Relaxed point defects in MgZnS2 (Pna21)

Each is one defect in a periodic cell, named by the atoms that it adds and removes. Nearby atoms may have rearranged, and its site needn't be the most stable one. Unless it was free, the lattice is the bulk crystal's, which may come from another functional.

One Zn vacancy (Mg40S80Zn39, charge -2), relaxed in r2SCAN+rVV10:
159
Lattice="0 15.6332 0 6.7506 7.8166 -12.6866 -13.5012 7.8166 -6.3433" pbc="T T T"
S -6.261 16.543 -16.724
S -2.861 18.619 -16.678
S -6.253 24.372 -16.676
S -2.864 26.432 -16.675
S -2.758 14.603 -16.587
S -6.142 20.567 -16.582
S -2.761 22.42 -16.576
S -6.145 28.387 -16.575
Zn -3.931 12.722 -15.86
Zn -0.555 14.65 -15.85
Mg -4.046 16.603 -15.927
Mg -7.31 18.495 -15.92
Mg -0.591 18.569 -15.861
Zn -3.927 20.505 -15.854
Mg -3.965 24.419 -15.866
Mg -7.335 26.4 -15.864
Mg -0.577 26.393 -15.858
Zn -7.243 14.73 -15.844
Zn -7.289 22.45 -15.847
Zn -0.539 22.47 -15.845
S -3.881 12.649 -13.508
S 2.837 12.668 -13.507
S -7.264 14.688 -13.477
S -0.508 14.713 -13.509
S -3.879 20.471 -13.504
S 2.882 20.486 -13.494
S -7.26 22.524 -13.503
S -0.506 22.528 -13.506
S -0.615 10.686 -13.411
S -3.991 16.67 -13.432
S 2.776 16.668 -13.409
S -7.371 18.513 -13.429
S -0.603 18.517 -13.411
S -3.99 24.48 -13.415
S 2.768 24.487 -13.396
S -7.371 26.321 -13.413
Zn -2.835 10.745 -12.679
Zn 3.993 10.772 -12.706
Mg -6.169 12.683 -12.683
Mg 0.571 12.694 -12.683
Mg -9.546 14.662 -12.684
Mg -2.801 14.679 -12.708
Mg 3.978 14.654 -12.698
Zn -6.216 16.614 -12.7
Zn 0.55 16.616 -12.682
Zn -9.578 18.559 -12.679
Zn -2.837 18.551 -12.69
Zn 3.938 18.576 -12.678
Mg -6.174 20.499 -12.701
Mg 0.601 20.517 -12.686
Mg -9.548 22.489 -12.676
Mg -2.79 22.483 -12.686
Mg 4.075 22.509 -12.703
Zn -6.215 24.431 -12.676
Zn 0.569 24.429 -12.669
Zn -9.594 26.367 -12.657
S 0.502 8.74 -10.327
S -9.636 10.782 -10.332
S -2.875 10.796 -10.335
S 3.864 10.81 -10.34
S -2.773 14.6 -10.256
S -6.249 16.56 -10.344
S 0.498 16.556 -10.343
S -9.623 18.612 -10.336
S -2.877 18.615 -10.344
S 3.874 18.613 -10.336
S -6.25 24.374 -10.335
S 3.997 6.771 -10.236
S -6.147 12.744 -10.234
S 0.605 12.762 -10.238
S -9.521 14.595 -10.237
S 3.987 14.602 -10.249
S -6.142 20.576 -10.25
S 0.608 20.572 -10.239
S -9.524 22.426 -10.241
S -2.77 22.418 -10.238
Mg -3.967 8.783 -9.509
Mg 2.813 8.777 -9.539
Mg -7.358 10.748 -9.496
Mg -0.584 10.759 -9.517
Zn -10.677 12.689 -9.482
Zn -3.927 12.706 -9.501
Zn 2.84 12.7 -9.501
Zn -7.3 14.651 -9.506
Zn -0.553 14.653 -9.501
Mg -10.713 16.597 -9.513
Mg -3.967 16.599 -9.524
Mg 2.789 16.597 -9.523
Mg -7.338 18.575 -9.522
Mg -0.589 18.574 -9.523
Zn -10.675 20.529 -9.491
Zn -3.928 20.52 -9.5
Zn 2.841 20.537 -9.503
Zn -7.312 22.467 -9.494
Zn -0.544 22.467 -9.497
Mg -10.742 24.414 -9.402
S 2.867 4.827 -7.161
S -0.497 6.884 -7.161
S -10.614 12.648 -7.155
S -3.862 12.655 -7.166
S 2.871 12.655 -7.162
S -7.25 14.709 -7.165
S -0.499 14.714 -7.173
S -10.618 20.473 -7.158
S -3.874 20.466 -7.163
S -7.238 22.511 -7.16
S -3.977 8.846 -7.065
S 2.762 8.846 -7.08
S -7.322 10.717 -7.059
S -0.605 10.688 -7.075
S -10.727 16.662 -7.07
S -3.981 16.668 -7.078
S 2.761 16.663 -7.083
S -7.359 18.505 -7.075
S -0.609 18.501 -7.083
S -10.741 8.858 -7.037
Zn -9.596 10.669 -6.358
Mg -12.937 12.606 -6.363
Mg -12.94 20.592 -6.357
Mg -9.569 22.555 -6.367
Mg 0.586 4.858 -6.333
Mg -2.782 6.847 -6.337
Zn -6.214 8.799 -6.34
Zn 0.553 8.795 -6.325
Zn -2.822 10.744 -6.325
Mg -6.146 12.704 -6.328
Mg 0.586 12.696 -6.345
Mg -9.542 14.655 -6.338
Mg -2.778 14.675 -6.339
Zn -12.957 16.614 -6.334
Zn -6.201 16.615 -6.329
Zn 0.553 16.615 -6.292
Zn -9.59 18.571 -6.334
Zn -2.818 18.559 -6.317
Mg -6.163 20.502 -6.338
S -6.234 8.738 -3.993
S 0.498 8.742 -3.987
S -2.865 10.8 -3.988
S 0.498 16.548 -3.992
S -6.231 16.561 -3.99
S -2.859 18.611 -3.993
S -6.13 4.941 -3.898
S 0.608 4.919 -3.9
S -2.751 6.783 -3.896
S -6.128 12.754 -3.884
S 0.619 12.751 -3.919
S -2.759 14.603 -3.911
Mg -3.951 8.781 -3.165
Mg -0.574 10.774 -3.154
Mg -0.579 2.914 -3.063
Zn -3.906 4.881 -3.147
Zn -0.523 6.814 -3.142
Zn -3.901 12.723 -3.14
Zn -0.539 14.635 -3.055
Mg -3.938 16.595 -3.145
S -0.479 6.884 -0.811
S -0.458 14.743 -0.815
S -0.615 2.86 -0.7
S -0.591 10.699 -0.714
